Relaxed structures from a DFT study of the etch step (*O)3Si(OH) + HCOOH(g) → (*O)2Si(OCHO)(OH) + *OH (HCOOH breaking the Si-O back bond) on α-cristobalite SiO2(101) with 4.9 single silanols per nm²

They can include metastable forms, forms that only their symmetry keeps from distorting, and reference structures, such as a clean host or a free molecule. Many lattices were held, and may come from another functional. Learned potentials proposed many of the starting structures, and made any amorphous part.

A slab (1 C, 18 H, 66 O and 32 Si atoms), relaxed in r2SCAN+rVV10 with the first 40 atoms held:
117
Lattice="12.8567 0 0 -2.0524 12.6918 0 0 0 25" pbc="T T F"
H 7.08 2.814 6
H 3.353 5.987 6
H -0.375 9.16 6
H 8.755 12.333 6
H 1.73 0.184 6.474
H 10.859 3.357 6.474
H 7.132 6.53 6.474
H 3.405 9.703 6.474
O 5.86 1.102 7.332
O 2.133 4.275 7.332
O 11.262 7.448 7.332
O 7.535 10.621 7.332
Si 6.589 2.542 7.355
Si 2.862 5.715 7.355
Si -0.866 8.888 7.355
Si 8.264 12.061 7.355
Si 2.254 0.295 7.843
O 9.267 0.518 7.774
Si 11.383 3.467 7.843
O 5.539 3.691 7.774
Si 7.656 6.64 7.843
O 1.812 6.864 7.774
Si 3.929 9.813 7.843
O 10.941 10.037 7.774
O 0 2.816 7.898
O 9.129 5.989 7.898
O 5.402 9.162 7.898
O 1.675 12.335 7.898
Si 5.232 0.017 8.345
O 2.383 1.84 8.29
Si 1.505 3.19 8.345
O 11.512 5.013 8.29
Si 10.634 6.363 8.345
O 7.785 8.186 8.29
Si 6.907 9.536 8.345
O 4.058 11.358 8.29
O 7.806 2.577 8.414
O 4.078 5.75 8.414
O 0.351 8.923 8.414
O 9.481 12.096 8.414
Si 9.107 1.719 8.851
O 10.407 2.675 8.868
Si 5.377 4.892 8.86
O 6.68 5.847 8.864
Si 1.649 8.065 8.857
O 2.953 9.023 8.864
Si 10.779 11.237 8.853
O -0.771 12.19 8.864
O 1.517 3.881 9.794
O 10.643 7.015 9.821
O 6.964 10.179 9.816
O 5.265 0.599 9.861
O 8.91 1.114 10.342
O 10.568 10.668 10.346
O 5.194 4.323 10.365
O 1.45 7.504 10.357
H 5.104 11.733 10.749
O 0.085 2.205 11.202
Si 0.83 3.643 11.226
O 5.519 8.458 11.22
Si 6.246 9.904 11.23
Si 4.591 0.466 11.332
O 9.112 5.439 11.254
Si 9.953 6.824 11.263
O 5.126 11.069 11.449
O 1.801 11.728 11.425
O -0.215 4.831 11.546
O 3.536 1.668 11.589
O 8.972 8.065 11.584
Si 9.423 1.408 11.859
Si 5.655 4.519 11.911
Si 1.915 7.712 11.899
Si 11.058 10.903 11.875
O 10.887 0.795 12.119
O 9.547 2.994 12.125
O 3.394 7.101 12.113
O -0.34 10.255 12.086
O 7.129 3.909 12.164
O -1.65 12.475 12.214
O 2.009 3.715 12.324
O 5.758 6.077 12.315
O 2.021 9.268 12.302
O 5.766 0.63 12.43
Si 12.44 1.165 12.351
Si 8.675 4.333 12.362
O 11.112 6.813 12.395
Si 4.939 7.468 12.377
O 7.359 9.999 12.395
Si 1.183 10.642 12.47
Si 3.277 2.801 12.733
Si -0.427 5.93 12.723
Si 8.711 9.171 12.745
O 0.86 6.904 12.827
O 9.973 10.178 12.837
O 8.389 0.678 12.853
O 4.606 3.723 12.858
Si 6.956 0.302 13.463
O -0.17 1.859 13.803
O 5.115 8.214 13.811
H 4.857 10.751 13.79
O 8.933 4.933 13.851
O 1.206 11.216 13.976
H 0.751 1.837 14.12
O 2.787 2.16 14.138
H 9.855 4.923 14.15
O -0.789 5.174 14.121
H 6.01 8.25 14.178
O 8.363 8.447 14.159
O 4.793 11.595 14.247
H -0.394 4.307 14.276
H 8.845 7.648 14.397
H 1.977 11.656 14.356
O 6.812 1.425 14.72
H 3.375 1.581 14.659
O 4.754 0.776 15.333
C 5.727 1.498 15.456
H 5.784 2.303 16.202

A slab (1 C, 18 H, 66 O and 32 Si atoms), relaxed in r2SCAN+rVV10 with the first 40 atoms held:
117
Lattice="12.8567 0 0 -2.0524 12.6918 0 0 0 25" pbc="T T F"
H 7.08 2.814 6
H 3.353 5.987 6
H -0.375 9.16 6
H 8.755 12.333 6
H 1.73 0.184 6.474
H 10.859 3.357 6.474
H 7.132 6.53 6.474
H 3.405 9.703 6.474
O 5.86 1.102 7.332
O 2.133 4.275 7.332
O 11.262 7.448 7.332
O 7.535 10.621 7.332
Si 6.589 2.542 7.355
Si 2.862 5.715 7.355
Si -0.866 8.888 7.355
Si 8.264 12.061 7.355
Si 2.254 0.295 7.843
O 9.267 0.518 7.774
Si 11.383 3.467 7.843
O 5.539 3.691 7.774
Si 7.656 6.64 7.843
O 1.812 6.864 7.774
Si 3.929 9.813 7.843
O 10.941 10.037 7.774
O 0 2.816 7.898
O 9.129 5.989 7.898
O 5.402 9.162 7.898
O 1.675 12.335 7.898
Si 5.232 0.017 8.345
O 2.383 1.84 8.29
Si 1.505 3.19 8.345
O 11.512 5.013 8.29
Si 10.634 6.363 8.345
O 7.785 8.186 8.29
Si 6.907 9.536 8.345
O 4.058 11.358 8.29
O 7.806 2.577 8.414
O 4.078 5.75 8.414
O 0.351 8.923 8.414
O 9.481 12.096 8.414
Si 9.107 1.72 8.847
O 10.407 2.675 8.868
Si 5.378 4.892 8.855
O 6.68 5.847 8.864
Si 1.65 8.065 8.855
O 2.952 9.023 8.863
Si 10.781 11.239 8.852
O -0.771 12.194 8.864
O 5.288 0.623 9.849
O 1.511 3.865 9.806
O 10.631 7.019 9.82
O 6.952 10.151 9.827
O 8.904 1.11 10.336
O 5.189 4.305 10.349
O 1.448 7.497 10.352
O 10.595 10.677 10.352
H 5.31 11.929 10.802
O 0.008 2.238 11.209
Si 0.8 3.652 11.231
Si 4.564 0.531 11.291
O 9.079 5.468 11.259
Si 9.925 6.851 11.259
O 5.442 8.559 11.341
Si 6.208 9.979 11.254
O 5.113 11.174 11.372
O 1.751 11.802 11.39
O 3.498 1.743 11.455
O -0.212 4.872 11.539
O 8.957 8.103 11.571
Si 9.388 1.425 11.859
Si 5.635 4.544 11.891
Si 1.905 7.723 11.893
Si 11.057 10.934 11.885
O 9.518 3.014 12.107
O 3.364 7.091 12.145
O 10.842 0.802 12.152
O 7.103 3.928 12.173
O 5.745 6.109 12.241
O 2.026 9.293 12.249
O -0.33 10.328 12.151
O -1.674 12.512 12.221
Si 12.392 1.189 12.36
O 1.95 3.673 12.368
Si 8.649 4.354 12.362
O 11.083 6.835 12.393
Si 4.906 7.48 12.432
O 7.363 10.069 12.385
Si 1.224 10.674 12.434
O 5.663 0.764 12.456
Si 3.273 2.796 12.679
Si -0.447 5.966 12.716
Si 8.692 9.214 12.731
O 8.323 0.7 12.82
O 4.566 3.762 12.833
O 0.824 6.959 12.829
O 9.975 10.2 12.837
Si 6.876 0.526 13.489
O -0.21 1.875 13.817
O 8.919 4.939 13.854
O 5.053 8.059 13.933
O 2.911 1.989 14.042
O 1.545 11.183 13.95
H 0.703 1.832 14.141
H 9.846 4.946 14.14
O -0.802 5.203 14.113
O 8.348 8.488 14.145
H 5.933 8.315 14.235
H 1.181 12.033 14.224
H -0.397 4.341 14.268
H 3.841 11.414 14.347
O 4.699 11.857 14.328
H 8.817 7.678 14.373
O 6.915 1.826 14.567
H 3.623 1.816 14.693
C 6.036 2.075 15.513
O 4.966 1.516 15.644
H 6.385 2.865 16.193

A slab (1 C, 18 H, 66 O and 32 Si atoms), relaxed in r2SCAN+rVV10 with the first 40 atoms held:
117
Lattice="12.8567 0 0 -2.0524 12.6918 0 0 0 25" pbc="T T F"
H 7.08 2.814 6
H 3.353 5.987 6
H -0.375 9.16 6
H 8.755 12.333 6
H 1.73 0.184 6.474
H 10.859 3.357 6.474
H 7.132 6.53 6.474
H 3.405 9.703 6.474
O 5.86 1.102 7.332
O 2.133 4.275 7.332
O 11.262 7.448 7.332
O 7.535 10.621 7.332
Si 6.589 2.542 7.355
Si 2.862 5.715 7.355
Si -0.866 8.888 7.355
Si 8.264 12.061 7.355
Si 2.254 0.294 7.843
O 9.266 0.518 7.774
Si 11.383 3.467 7.843
O 5.539 3.691 7.774
Si 7.656 6.64 7.843
O 1.812 6.864 7.774
Si 3.929 9.813 7.843
O 10.942 10.037 7.774
O 0 2.816 7.898
O 9.129 5.989 7.898
O 5.402 9.162 7.898
O 1.675 12.335 7.898
Si 5.232 0.017 8.345
O 2.383 1.84 8.29
Si 1.505 3.19 8.345
O 11.512 5.013 8.29
Si 10.634 6.363 8.345
O 7.785 8.186 8.29
Si 6.907 9.536 8.345
O 4.058 11.358 8.29
O 7.806 2.577 8.414
O 4.078 5.75 8.414
O 0.351 8.923 8.414
O 9.48 12.096 8.414
Si 9.103 1.719 8.859
O 10.408 2.669 8.869
Si 5.375 4.893 8.851
O 6.68 5.844 8.866
Si 1.652 8.067 8.852
O 2.954 9.025 8.863
Si 10.78 11.237 8.857
O -0.772 12.192 8.864
O 5.296 0.63 9.839
O 1.499 3.836 9.822
O 10.669 7.008 9.822
O 6.967 10.171 9.823
O 5.147 4.311 10.34
O 8.878 1.15 10.365
O 1.467 7.506 10.352
O 10.588 10.673 10.357
H 5.168 11.764 10.851
O 9.097 5.461 11.237
O 5.545 8.436 11.234
Si 6.265 9.885 11.244
Si 4.547 0.462 11.259
O 0.003 2.231 11.268
Si 0.817 3.633 11.269
Si 9.983 6.819 11.267
O 1.729 11.734 11.262
O 3.495 1.665 11.493
O 5.145 11.042 11.492
O -0.176 4.863 11.593
O 9.011 8.076 11.56
Si 9.352 1.458 11.895
Si 5.632 4.486 11.874
Si 1.936 7.743 11.886
Si 11.042 10.926 11.895
O 7.107 3.854 12.062
O 3.405 7.122 12.128
O 10.792 0.79 12.164
O 9.532 3.039 12.17
O -0.34 10.324 12.155
O -1.719 12.5 12.234
Si 8.624 4.369 12.332
O 5.75 6.036 12.299
O 2.053 9.313 12.251
O 5.665 0.582 12.408
Si 12.345 1.175 12.395
O 1.995 3.643 12.38
O 11.121 6.783 12.412
Si 4.961 7.442 12.385
O 7.378 9.973 12.413
Si 1.213 10.681 12.389
Si 3.287 2.735 12.703
Si 8.734 9.143 12.749
O 4.599 3.681 12.829
Si -0.376 5.966 12.774
O 0.863 7.003 12.831
O 8.26 0.796 12.887
O 9.978 10.173 12.855
Si 6.829 0.416 13.5
O 8.819 5.096 13.772
O 5.168 8.149 13.833
H 5.03 10.92 13.842
O 12.533 1.828 13.87
O 1.441 11.364 13.854
O 2.934 1.97 14.094
O 8.407 8.369 14.141
H 0.585 1.912 14.194
O -0.463 5.279 14.232
H 6.074 8.182 14.172
H 3.312 1.097 14.253
H 11.922 4.445 14.314
H 8.829 7.512 14.285
H 2.282 11.173 14.287
O 4.704 11.704 14.296
H 8.613 4.518 14.527
O 6.323 1.464 14.7
O 8.002 2.905 15.104
C 6.87 2.518 15.278
H 6.156 3.01 15.955
